Relaxed structures from a DFT study of O at the coincidence interface of Rh(111) with Si-terminated 3C-SiC(111)

They can include metastable forms and reference structures, such as a clean host or a free molecule. Learned potentials proposed many of the starting structures, and made any amorphous part.

A periodic cell (ORh108), relaxed in r2SCAN:
109
Lattice="11.4019 0 0 0 11.4019 0 0 0 11.4019" pbc="T T T"
Rh 7.6 0.002 0
Rh 5.702 1.904 0
Rh 7.597 3.81 -0.001
Rh 1.901 5.705 0
Rh 9.496 5.708 -0.001
Rh 0 7.602 0
Rh 3.806 7.6 -0.001
Rh 5.704 9.498 -0.001
O 0.951 0.953 0.951
Rh 5.703 0.002 1.902
Rh 3.814 1.909 1.907
Rh 7.6 1.904 1.901
Rh 1.907 3.816 1.907
Rh 5.705 3.809 1.902
Rh 9.46 3.846 1.908
Rh -0.001 5.705 1.902
Rh 3.806 5.707 1.902
Rh 7.594 5.711 1.903
Rh 1.901 7.602 1.902
Rh 5.709 7.596 1.904
Rh 9.496 7.601 1.902
Rh 3.844 9.461 1.909
Rh 7.598 9.499 1.902
Rh 11.395 9.491 1.907
Rh 9.489 11.398 1.908
Rh 11.25 2.055 2.053
Rh 2.052 11.252 2.052
Rh 7.598 0.001 3.807
Rh 1.906 1.909 3.814
Rh 5.705 1.905 3.807
Rh 9.458 1.911 3.844
Rh 3.801 3.804 3.802
Rh 7.59 3.809 3.807
Rh 11.394 3.845 3.843
Rh 1.901 5.707 3.807
Rh 5.702 5.704 3.804
Rh 9.496 5.716 3.807
Rh -0.001 7.6 3.807
Rh 3.807 7.591 3.807
Rh 7.601 7.603 3.805
Rh 1.909 9.462 3.844
Rh 5.713 9.498 3.807
Rh 9.501 9.504 3.802
Rh 3.843 11.397 3.843
Rh 11.396 11.398 3.814
Rh 1.901 0.003 5.703
Rh 5.708 -0.001 5.708
Rh 9.496 0.001 5.706
Rh 0 1.903 5.703
Rh 3.806 1.905 5.705
Rh 7.594 1.905 5.71
Rh 1.902 3.809 5.705
Rh 5.701 3.806 5.702
Rh 9.496 3.809 5.715
Rh 3.804 5.703 5.702
Rh 7.599 5.706 5.704
Rh 11.399 5.711 5.709
Rh 1.903 7.596 5.709
Rh 5.703 7.602 5.704
Rh 9.498 7.603 5.702
Rh 3.806 9.499 5.714
Rh 7.601 9.501 5.702
Rh 11.401 9.499 5.705
Rh 0 0.002 7.6
Rh 3.806 0.001 7.598
Rh 7.594 0 7.594
Rh 1.901 1.904 7.601
Rh 5.709 1.905 7.594
Rh 9.496 1.903 7.599
Rh -0.001 3.809 7.598
Rh 3.807 3.809 7.59
Rh 7.601 3.807 7.601
Rh 1.903 5.711 7.594
Rh 5.703 5.706 7.6
Rh 9.499 5.704 7.601
Rh 3.804 7.603 7.601
Rh 7.6 7.602 7.6
Rh 11.399 7.597 7.595
Rh 1.902 9.499 7.597
Rh 5.702 9.501 7.601
Rh 9.496 9.498 7.59
Rh 5.705 0.002 9.497
Rh 3.843 1.911 9.459
Rh 7.598 1.903 9.497
Rh 11.396 1.909 9.489
Rh 1.908 3.846 9.46
Rh 5.713 3.809 9.496
Rh 9.501 3.804 9.501
Rh 3.806 5.716 9.496
Rh 7.601 5.704 9.499
Rh 11.401 5.708 9.496
Rh 1.902 7.6 9.497
Rh 5.702 7.603 9.498
Rh 9.495 7.592 9.496
Rh 3.802 9.503 9.501
Rh 7.589 9.499 9.497
Rh 11.395 9.461 9.459
Rh 1.907 11.398 9.489
Rh 9.46 11.397 9.46
Rh 2.053 2.055 11.25
Rh 11.25 11.253 11.251
Rh 9.488 1.909 11.396
Rh 3.843 3.846 11.395
Rh 11.395 3.816 11.396
Rh 5.709 5.711 11.399
Rh 7.594 7.597 11.399
Rh 1.907 9.491 11.396
Rh 9.459 9.461 11.395
Rh 3.814 11.398 11.396

A periodic cell (ORh108), relaxed in r2SCAN:
109
Lattice="11.4019 0 0 0 11.4019 0 0 0 11.4019" pbc="T T T"
Rh 7.599 7.603 0.002
O 1.899 1.9 1.899
Rh 3.95 1.901 1.9
Rh 7.599 1.901 1.9
Rh 11.249 1.902 1.9
Rh 5.717 3.818 1.9
Rh 9.482 3.818 1.9
Rh 1.898 3.953 1.9
Rh 3.815 5.72 1.9
Rh 7.6 5.699 1.9
Rh 11.383 5.72 1.9
Rh 1.898 7.602 1.9
Rh 5.696 7.602 1.9
Rh 9.503 7.603 1.9
Rh 3.816 9.485 1.9
Rh 7.599 9.506 1.9
Rh 11.384 9.485 1.9
Rh 1.899 11.251 1.901
Rh 5.716 11.387 1.9
Rh 9.482 11.387 1.9
Rh 5.717 1.901 3.815
Rh 9.482 1.902 3.816
Rh 3.819 3.821 3.82
Rh 7.599 3.809 3.808
Rh 11.38 3.821 3.82
Rh 1.898 5.72 3.816
Rh 5.706 5.709 3.803
Rh 9.492 5.71 3.804
Rh 3.806 7.602 3.808
Rh 7.6 7.602 3.798
Rh 11.393 7.602 3.807
Rh 1.898 9.485 3.816
Rh 5.707 9.495 3.803
Rh 9.492 9.495 3.803
Rh 3.819 11.383 3.821
Rh 7.6 11.396 3.808
Rh 11.38 11.383 3.82
Rh 1.899 1.901 3.951
Rh 5.706 -0.001 5.708
Rh 3.813 1.902 5.719
Rh 7.599 1.902 5.697
Rh 11.384 1.901 5.718
Rh 1.898 3.818 5.719
Rh 5.706 3.803 5.708
Rh 9.493 3.805 5.708
Rh 3.801 5.709 5.708
Rh 7.599 5.705 5.703
Rh 11.397 5.71 5.708
Rh 1.899 7.602 5.697
Rh 5.702 7.601 5.704
Rh 9.497 7.603 5.704
Rh 3.801 9.495 5.708
Rh 7.599 9.5 5.704
Rh 11.397 9.495 5.708
Rh 1.899 11.388 5.718
Rh 9.492 11.4 5.708
Rh 7.599 0.003 7.601
Rh 1.898 1.901 7.601
Rh 5.696 1.902 7.601
Rh 9.503 1.901 7.601
Rh 3.806 3.809 7.601
Rh 7.6 3.8 7.601
Rh 11.392 3.809 7.601
Rh 1.899 5.699 7.601
Rh 5.701 5.704 7.601
Rh 9.497 5.705 7.602
Rh 0 7.603 7.601
Rh 3.796 7.601 7.601
Rh 7.599 7.602 7.601
Rh 1.898 9.506 7.601
Rh 5.701 9.5 7.6
Rh 9.498 9.5 7.601
Rh 3.806 11.396 7.601
Rh 11.393 11.396 7.601
Rh 9.492 -0.001 9.494
Rh 3.815 1.902 9.484
Rh 7.599 1.901 9.505
Rh 11.385 1.901 9.483
Rh 1.898 3.817 9.483
Rh 5.707 3.805 9.494
Rh 9.493 3.804 9.494
Rh 3.801 5.71 9.494
Rh 7.6 5.705 9.498
Rh 11.398 5.709 9.493
Rh 1.898 7.603 9.505
Rh 5.702 7.602 9.498
Rh 9.496 7.603 9.498
Rh 3.802 9.495 9.493
Rh 7.599 9.5 9.498
Rh 11.398 9.496 9.494
Rh 1.899 11.387 9.483
Rh 5.706 11.4 9.493
Rh 1.898 1.902 11.25
Rh 5.716 1.901 11.386
Rh 9.481 1.902 11.387
Rh 3.819 3.822 11.382
Rh 7.599 3.809 11.394
Rh 11.38 3.822 11.381
Rh 1.898 5.72 11.386
Rh 5.706 5.71 11.398
Rh 9.492 5.71 11.399
Rh 3.805 7.602 11.395
Rh 11.392 7.603 11.394
Rh 1.899 9.485 11.386
Rh 5.706 9.495 11.398
Rh 9.492 9.496 11.399
Rh 3.819 11.383 11.381
Rh 7.599 11.396 11.394
Rh 11.38 11.383 11.382

A periodic cell (ORh107), relaxed in r2SCAN:
108
Lattice="11.4019 0 0 0 11.4019 0 0 0 11.4019" pbc="T T T"
O 6.994 10.797 0.596
Rh 1.898 0 1.888
Rh 9.516 0.016 1.888
Rh 5.683 0.067 1.907
Rh 3.793 1.902 1.894
Rh 7.616 1.916 1.888
Rh 11.396 1.897 1.892
Rh 1.9 3.797 1.895
Rh 5.697 3.798 1.891
Rh 9.498 3.795 1.892
Rh 3.799 5.703 1.886
Rh 7.601 5.698 1.889
Rh 11.399 5.7 1.896
Rh 1.903 7.599 1.886
Rh 5.692 7.588 1.897
Rh 9.504 7.593 1.893
Rh 3.788 9.493 1.897
Rh 7.667 9.484 1.903
Rh 11.399 9.498 1.892
Rh 3.801 -0.001 3.788
Rh 7.616 0.015 3.796
Rh 1.898 1.898 3.795
Rh 5.695 1.902 3.797
Rh 9.505 1.904 3.795
Rh -0.001 3.799 3.79
Rh 3.798 3.803 3.791
Rh 7.598 3.802 3.797
Rh 1.899 5.699 3.79
Rh 5.703 5.704 3.79
Rh 9.499 5.699 3.796
Rh 0.002 7.599 3.791
Rh 3.797 7.598 3.792
Rh 7.601 7.602 3.788
Rh 1.903 9.504 3.79
Rh 5.693 9.492 3.802
Rh 9.503 9.497 3.796
Rh 0 11.399 3.796
Rh -0.001 1.902 5.695
Rh 3.794 1.897 5.691
Rh 7.599 1.901 5.695
Rh 1.898 3.801 5.691
Rh 5.694 3.797 5.689
Rh 9.504 3.8 5.694
Rh 0 5.699 5.69
Rh 3.799 5.699 5.69
Rh 7.596 5.681 5.708
Rh 1.899 7.599 5.691
Rh 5.703 7.599 5.686
Rh 9.498 7.595 5.692
Rh 3.798 9.503 5.686
Rh 7.601 9.501 5.691
Rh 11.398 9.494 5.689
Rh 1.88 11.397 5.709
Rh 5.7 11.401 5.692
Rh 9.502 11.4 5.695
Rh 7.602 0 7.608
Rh 1.895 1.902 7.589
Rh 5.697 1.896 7.595
Rh 9.497 1.896 7.598
Rh 3.8 3.799 7.59
Rh 7.596 3.791 7.598
Rh 11.396 3.796 7.594
Rh 1.899 5.699 7.59
Rh 5.693 5.701 7.592
Rh 9.504 5.695 7.589
Rh 3.798 7.599 7.587
Rh 7.598 7.593 7.588
Rh 11.401 7.6 7.59
Rh 1.9 9.494 7.593
Rh 5.698 9.498 7.592
Rh 9.498 9.498 7.595
Rh 3.793 11.398 7.589
Rh 11.393 11.396 7.599
Rh 5.7 0.015 9.474
Rh 3.793 1.904 9.486
Rh 7.6 1.875 9.515
Rh 11.392 1.896 9.494
Rh 1.894 3.8 9.488
Rh 5.697 3.794 9.493
Rh 9.497 3.791 9.494
Rh -0.001 5.696 9.487
Rh 3.793 5.698 9.492
Rh 7.599 5.694 9.489
Rh 1.898 7.595 9.492
Rh 5.696 7.593 9.487
Rh 9.505 7.594 9.485
Rh 3.793 9.496 9.488
Rh 7.617 9.5 9.474
Rh 11.396 9.498 9.493
Rh 1.894 11.4 9.489
Rh 9.475 11.4 9.516
Rh 5.685 9.485 11.324
Rh 3.794 0.015 11.374
Rh 11.383 0 11.389
Rh 1.894 1.901 11.392
Rh 5.701 1.916 11.374
Rh 9.476 1.875 11.391
Rh 3.793 3.801 11.392
Rh 7.602 3.782 11.389
Rh 11.393 3.792 11.395
Rh 1.881 5.681 11.394
Rh 5.7 5.699 11.39
Rh 9.502 5.695 11.391
Rh 0.001 7.593 11.393
Rh 3.801 7.602 11.39
Rh 7.617 7.594 11.374
Rh 1.898 9.501 11.391
Rh 9.518 9.5 11.374

A periodic cell (C36ORh84Si36), relaxed in r2SCAN with the first 30 atoms held:
157
Lattice="8.0618 4.6545 0 -8.0618 4.6545 0 0 0 25.4217" pbc="T T T"
Si -5.378 3.107 21.382
Si -0.003 3.106 21.382
Si 5.372 3.107 21.382
Si -2.696 4.651 21.382
Si 2.679 4.651 21.382
Si 8.053 4.651 21.382
Si -5.375 6.2 21.382
Si 0 6.201 21.382
Si 5.374 6.201 21.382
C -4.483 4.653 21.872
C 0.892 4.653 21.872
C 6.267 4.653 21.872
C 0.892 1.55 22.005
C -1.796 3.102 22.023
C 3.579 3.101 22.023
C -1.795 6.204 22.005
C 3.579 6.204 22.005
C 0.892 7.756 22.023
Rh -3.145 2.312 23.864
Rh -0.437 2.327 23.864
Rh 2.23 2.311 23.864
Rh -7.18 4.664 23.864
Rh -4.483 4.653 23.932
Rh -1.805 4.665 23.864
Rh 0.892 4.653 23.932
Rh 3.57 4.665 23.864
Rh 6.267 4.653 23.932
Rh -3.124 6.982 23.864
Rh -0.458 6.966 23.864
Rh 2.251 6.982 23.864
Rh -1.786 1.586 0.642
Rh 0.905 1.572 0.586
Rh -5.823 3.889 0.645
Rh -3.11 3.896 0.644
Rh -0.447 3.889 0.646
Rh 2.263 3.898 0.645
Rh 4.925 3.889 0.647
Rh -4.474 6.24 0.643
Rh -1.783 6.226 0.585
Rh 0.902 6.24 0.643
Rh 3.592 6.226 0.588
Rh -0.424 8.551 0.644
Rh -0.424 0.817 2.8
Rh -4.455 3.14 2.8
Rh -1.767 3.144 2.828
Rh 0.92 3.141 2.804
Rh 3.607 3.141 2.831
Rh -5.801 5.469 2.804
Rh -3.112 5.471 2.801
Rh -0.427 5.472 2.802
Rh 2.263 5.473 2.804
Rh 4.95 5.473 2.802
Rh -1.77 7.797 2.802
Rh 0.918 7.798 2.829
Rh -3.1 2.389 4.995
Rh -0.404 2.387 4.986
Rh 2.274 2.385 4.997
Rh -7.128 4.714 5
Rh -4.444 4.71 4.996
Rh -1.755 4.715 4.996
Rh 0.93 4.715 4.995
Rh 3.62 4.716 4.99
Rh 6.307 4.715 4.998
Rh -3.107 7.039 4.996
Rh -0.417 7.045 4.992
Rh 2.274 7.036 4.994
Rh -1.713 1.642 7.157
Rh 0.946 1.621 7.202
Rh 2.281 3.95 7.165
Rh -5.777 3.958 7.175
Rh -3.093 3.956 7.179
Rh -0.407 3.971 7.174
Rh 4.978 3.973 7.172
Rh -4.432 6.278 7.188
Rh -1.765 6.293 7.176
Rh 0.94 6.289 7.171
Rh 3.641 6.291 7.182
Rh -0.407 8.607 7.18
Rh -1.727 3.201 9.35
Rh 3.644 3.196 9.323
Rh -0.402 5.54 9.339
Rh 2.291 5.52 9.313
Rh 5.027 5.547 9.323
Rh 0.953 7.861 9.348
Rh -0.389 0.865 9.381
Rh -4.42 3.21 9.363
Rh 0.953 3.205 9.351
Rh -5.753 5.525 9.398
Rh -3.086 5.513 9.378
Rh -1.733 7.859 9.371
Rh 3.811 4.844 11.375
Rh 0.834 4.843 11.462
Rh 2.321 7.107 11.534
Rh 2.313 2.302 11.591
Rh -3.041 2.426 11.584
Rh -0.366 2.465 11.584
Rh -7.124 4.737 11.582
Rh -4.392 4.738 11.634
Rh -1.753 4.746 11.581
Rh 6.369 4.753 11.645
Rh -3.052 7.107 11.571
Rh -0.385 7.076 11.577
O 2.382 4.135 12.526
Si 2.624 1.522 13.831
Si -2.675 4.599 13.794
Si -0.06 6.176 13.818
Si 5.301 6.192 13.791
Si -2.749 7.665 13.834
Si 2.615 7.658 13.798
Si 0.015 9.259 13.792
Si -0.081 3.023 13.863
Si 2.608 4.542 14.12
C -4.515 4.588 14.373
C 6.232 4.608 14.366
C 0.855 1.502 14.513
C -1.853 3.047 14.517
C 0.797 4.6 14.535
C 3.522 6.123 14.496
C -1.832 6.152 14.509
C 0.855 7.706 14.498
C 3.556 3.02 14.578
Si -4.509 4.611 16.329
Si 6.242 4.62 16.324
Si 0.864 1.514 16.381
Si 3.562 3.04 16.425
Si -1.833 3.063 16.384
Si 0.826 4.615 16.408
Si -1.825 6.162 16.381
Si 3.546 6.165 16.385
Si 0.863 7.718 16.37
C -0.932 1.507 16.978
C -3.627 3.07 16.98
C 1.754 3.069 17.008
C -6.289 4.617 16.975
C -0.944 4.614 17.018
C 4.462 4.616 16.983
C -3.613 6.143 17
C 1.752 6.165 16.997
C -0.932 7.731 16.971
Si -0.92 1.522 18.869
Si -3.612 3.084 18.872
Si 1.767 3.082 18.884
Si -6.282 4.631 18.867
Si -0.921 4.63 18.889
Si 4.468 4.633 18.872
Si -3.605 6.168 18.881
Si 1.767 6.181 18.878
Si -0.92 7.742 18.865
C 2.664 1.54 19.487
C -0.029 3.07 19.488
C -2.699 4.627 19.494
C 2.684 4.634 19.484
C -0.028 6.199 19.483
C 5.35 6.198 19.481
C -2.713 7.724 19.482
C 2.66 7.727 19.486
C -0.005 9.288 19.478

A periodic cell (C36ORh83Si36), relaxed in r2SCAN with the first 30 atoms held:
156
Lattice="8.0618 4.6545 0 -8.0618 4.6545 0 0 0 25.4217" pbc="T T T"
Si -5.378 3.107 21.382
Si -0.003 3.106 21.382
Si 5.372 3.107 21.382
Si -2.696 4.651 21.382
Si 2.679 4.651 21.382
Si 8.053 4.651 21.382
Si -5.375 6.2 21.382
Si 0 6.201 21.382
Si 5.374 6.201 21.382
C -4.483 4.653 21.872
C 0.892 4.653 21.872
C 6.267 4.653 21.872
C 0.892 1.55 22.005
C -1.796 3.102 22.023
C 3.579 3.101 22.023
C -1.795 6.204 22.005
C 3.579 6.204 22.005
C 0.892 7.756 22.023
Rh -3.145 2.312 23.864
Rh -0.437 2.327 23.864
Rh 2.23 2.311 23.864
Rh -7.18 4.664 23.864
Rh -4.483 4.653 23.932
Rh -1.805 4.665 23.864
Rh 0.892 4.653 23.932
Rh 3.57 4.665 23.864
Rh 6.267 4.653 23.932
Rh -3.124 6.982 23.864
Rh -0.458 6.966 23.864
Rh 2.251 6.982 23.864
Rh 0.884 1.547 0.594
Rh -1.804 6.201 0.596
Rh 3.571 6.201 0.595
Rh -1.809 1.559 0.657
Rh -5.845 3.864 0.656
Rh -3.133 3.87 0.659
Rh -0.47 3.863 0.657
Rh 2.241 3.869 0.656
Rh 4.904 3.862 0.657
Rh -4.495 6.212 0.656
Rh 0.879 6.213 0.657
Rh -0.446 8.525 0.658
Rh -0.47 0.768 2.823
Rh -4.5 3.092 2.821
Rh 0.875 3.093 2.822
Rh -5.847 5.422 2.824
Rh -3.153 5.422 2.825
Rh -0.47 5.422 2.823
Rh 2.219 5.422 2.824
Rh 4.904 5.421 2.822
Rh -1.811 7.747 2.823
Rh -1.813 3.095 2.853
Rh 3.562 3.092 2.853
Rh 0.876 7.748 2.851
Rh -3.164 2.315 5.023
Rh -0.476 2.311 5.024
Rh 2.209 2.317 5.028
Rh -7.194 4.645 5.022
Rh -4.506 4.642 5.02
Rh -1.813 4.642 5.037
Rh 0.869 4.639 5.029
Rh 3.556 4.641 5.021
Rh 6.238 4.638 5.035
Rh -3.163 6.965 5.026
Rh -0.478 6.969 5.024
Rh 2.21 6.968 5.031
Rh -1.813 1.534 7.212
Rh 0.861 1.537 7.237
Rh -5.863 3.86 7.197
Rh -3.177 3.853 7.207
Rh -0.476 3.865 7.228
Rh 2.195 3.851 7.224
Rh 4.894 3.869 7.218
Rh -4.509 6.192 7.207
Rh -1.821 6.194 7.241
Rh 0.865 6.181 7.215
Rh 3.551 6.171 7.221
Rh -0.483 8.512 7.215
Rh -0.494 0.752 9.416
Rh -4.536 3.08 9.37
Rh -1.837 3.091 9.375
Rh 3.517 3.087 9.391
Rh -5.858 5.419 9.375
Rh -3.185 5.409 9.38
Rh -0.478 5.402 9.427
Rh 2.18 5.39 9.419
Rh 4.91 5.408 9.406
Rh 0.847 7.73 9.375
Rh -1.858 7.75 9.436
Rh 0.872 3.077 9.476
Rh -4.56 4.579 11.52
Rh -3.181 2.303 11.587
Rh -0.514 2.328 11.57
Rh -7.251 4.631 11.556
Rh -1.868 4.626 11.591
Rh 3.501 4.669 11.559
Rh -3.225 6.999 11.606
Rh -0.496 6.956 11.592
Rh 2.206 6.983 11.593
Rh 0.841 4.646 11.726
Rh 6.215 4.628 11.727
O 2.924 1.729 12.279
Si -2.697 1.617 13.803
Si -0.018 3.08 13.775
Si -7.992 4.666 13.789
Si -2.625 4.664 13.825
Si 2.758 4.684 13.805
Si -0.014 6.275 13.802
Si -2.695 7.732 13.807
Si 2.685 7.741 13.81
Si 2.739 1.6 13.921
C 0.909 4.675 14.335
C -4.448 4.661 14.432
C 6.291 4.675 14.352
C 0.939 1.576 14.453
C -1.769 3.114 14.505
C 3.603 3.136 14.522
C -1.777 6.223 14.504
C 3.601 6.227 14.505
C 0.912 7.777 14.5
Si 0.912 1.562 16.348
Si -4.457 4.654 16.346
Si 0.906 4.665 16.309
Si 6.283 4.665 16.317
Si -1.777 3.111 16.369
Si 3.601 3.125 16.38
Si -1.782 6.218 16.37
Si 3.598 6.219 16.371
Si 0.908 7.77 16.366
C -0.882 1.549 16.959
C -3.57 3.115 16.986
C 1.796 3.124 16.961
C -6.25 4.666 16.971
C -0.872 4.665 16.965
C 4.506 4.67 16.976
C -3.576 6.21 16.981
C 1.796 6.205 16.963
C -0.891 7.778 16.968
Si -0.891 1.548 18.859
Si -3.578 3.111 18.87
Si 1.791 3.115 18.859
Si -6.26 4.661 18.862
Si -0.882 4.66 18.861
Si 4.495 4.662 18.866
Si -3.58 6.206 18.867
Si 1.792 6.203 18.859
Si -0.895 7.771 18.862
C -2.684 1.567 19.48
C 2.684 1.569 19.476
C -0.004 3.096 19.474
C -8.044 4.658 19.477
C -2.667 4.658 19.478
C 2.706 4.658 19.474
C -0.002 6.223 19.474
C 2.683 7.75 19.475
C -2.69 7.752 19.479

A periodic cell (C36ORh84Si36), relaxed in r2SCAN with the first 30 atoms held:
157
Lattice="8.0618 4.6545 0 -8.0618 4.6545 0 0 0 25.4217" pbc="T T T"
Si -5.378 3.107 21.382
Si -0.003 3.106 21.382
Si 5.372 3.107 21.382
Si -2.696 4.651 21.382
Si 2.679 4.651 21.382
Si 8.053 4.651 21.382
Si -5.375 6.2 21.382
Si 0 6.201 21.382
Si 5.374 6.201 21.382
C -4.483 4.653 21.872
C 0.892 4.653 21.872
C 6.267 4.653 21.872
C 0.892 1.55 22.005
C -1.796 3.102 22.023
C 3.579 3.101 22.023
C -1.795 6.204 22.005
C 3.579 6.204 22.005
C 0.892 7.756 22.023
Rh -3.145 2.312 23.864
Rh -0.437 2.327 23.864
Rh 2.23 2.311 23.864
Rh -7.18 4.664 23.864
Rh -4.483 4.653 23.932
Rh -1.805 4.665 23.864
Rh 0.892 4.653 23.932
Rh 3.57 4.665 23.864
Rh 6.267 4.653 23.932
Rh -3.124 6.982 23.864
Rh -0.458 6.966 23.864
Rh 2.251 6.982 23.864
Rh 0.87 1.548 0.586
Rh -1.822 1.561 0.644
Rh -5.86 3.865 0.643
Rh -3.147 3.872 0.645
Rh -0.484 3.864 0.644
Rh 2.227 3.872 0.646
Rh 4.89 3.864 0.642
Rh -4.511 6.216 0.644
Rh -1.817 6.202 0.585
Rh 0.865 6.214 0.643
Rh 3.557 6.203 0.585
Rh -0.459 8.525 0.645
Rh -0.495 0.768 2.803
Rh -4.527 3.095 2.798
Rh -1.841 3.095 2.829
Rh 0.848 3.095 2.801
Rh 3.534 3.096 2.829
Rh -5.873 5.423 2.802
Rh -3.183 5.426 2.8
Rh -0.496 5.421 2.8
Rh 2.194 5.424 2.804
Rh 4.879 5.423 2.8
Rh -1.84 7.748 2.798
Rh 0.848 7.748 2.828
Rh -3.205 2.321 4.991
Rh -0.516 2.314 4.992
Rh 2.17 2.319 4.999
Rh -7.232 4.643 4.995
Rh -4.553 4.648 4.989
Rh -1.86 4.648 4.991
Rh 0.829 4.644 4.996
Rh 3.52 4.647 4.994
Rh 6.203 4.641 4.995
Rh -3.207 6.972 4.994
Rh -0.52 6.968 4.985
Rh 2.173 6.971 4.995
Rh -1.874 1.533 7.162
Rh 0.813 1.529 7.183
Rh -5.913 3.874 7.184
Rh -3.239 3.866 7.163
Rh -0.543 3.876 7.16
Rh 2.155 3.866 7.171
Rh 4.836 3.875 7.185
Rh -4.561 6.194 7.181
Rh -1.884 6.203 7.185
Rh 0.82 6.197 7.165
Rh 3.506 6.2 7.19
Rh -0.546 8.506 7.172
Rh -0.552 0.716 9.318
Rh -1.931 3.098 9.296
Rh 0.786 3.093 9.316
Rh -0.56 5.429 9.328
Rh 2.146 5.416 9.334
Rh -4.597 3.101 9.373
Rh 3.476 3.083 9.357
Rh -5.91 5.41 9.383
Rh -3.252 5.411 9.356
Rh 4.833 5.406 9.383
Rh -1.91 7.745 9.385
Rh 0.788 7.736 9.351
Rh -0.717 2.209 11.342
Rh 0.779 4.76 11.441
Rh -1.939 4.633 11.528
Rh -3.262 2.289 11.593
Rh 2.189 2.26 11.607
Rh -7.32 4.626 11.567
Rh -4.597 4.613 11.64
Rh 3.419 4.638 11.579
Rh -0.561 6.95 11.593
Rh -3.244 6.971 11.574
Rh 2.147 6.98 11.58
Rh 6.134 4.591 11.678
O 0.527 3.103 12.531
Si -2.656 1.603 13.797
Si 2.733 1.588 13.833
Si -7.96 4.657 13.83
Si -2.578 4.665 13.793
Si 0.042 6.245 13.823
Si -2.66 7.713 13.786
Si 2.717 7.714 13.791
Si 2.786 4.679 13.861
Si 0.111 3.112 14.142
C -4.416 4.65 14.372
C 6.32 4.661 14.363
C -1.711 3.111 14.504
C 3.637 3.109 14.511
C 0.978 4.708 14.531
C -1.739 6.21 14.501
C 3.646 6.225 14.521
C 0.954 7.763 14.513
C 0.967 1.532 14.577
Si -4.438 4.656 16.33
Si 6.304 4.658 16.323
Si 0.949 1.534 16.427
Si -1.754 3.111 16.39
Si 3.622 3.107 16.381
Si 0.954 4.692 16.409
Si -1.753 6.21 16.37
Si 3.626 6.217 16.385
Si 0.94 7.761 16.383
C -0.866 1.543 16.984
C -3.547 3.12 16.982
C 1.828 3.115 17.007
C -6.212 4.646 17.001
C -0.851 4.664 16.997
C 4.525 4.66 16.978
C -3.552 6.199 16.976
C 1.839 6.224 17.02
C -0.865 7.772 16.972
Si -0.881 1.545 18.873
Si -3.564 3.114 18.874
Si 1.813 3.11 18.884
Si -6.236 4.652 18.882
Si -0.872 4.659 18.879
Si 4.507 4.657 18.869
Si -3.566 6.2 18.868
Si 1.816 6.211 18.89
Si -0.88 7.766 18.865
C -2.677 1.565 19.482
C 2.701 1.563 19.487
C -5.357 3.096 19.494
C 0.009 3.093 19.483
C -8.029 4.654 19.482
C -2.657 4.657 19.486
C 2.722 4.657 19.488
C 0.012 6.223 19.484
C -2.677 7.747 19.478
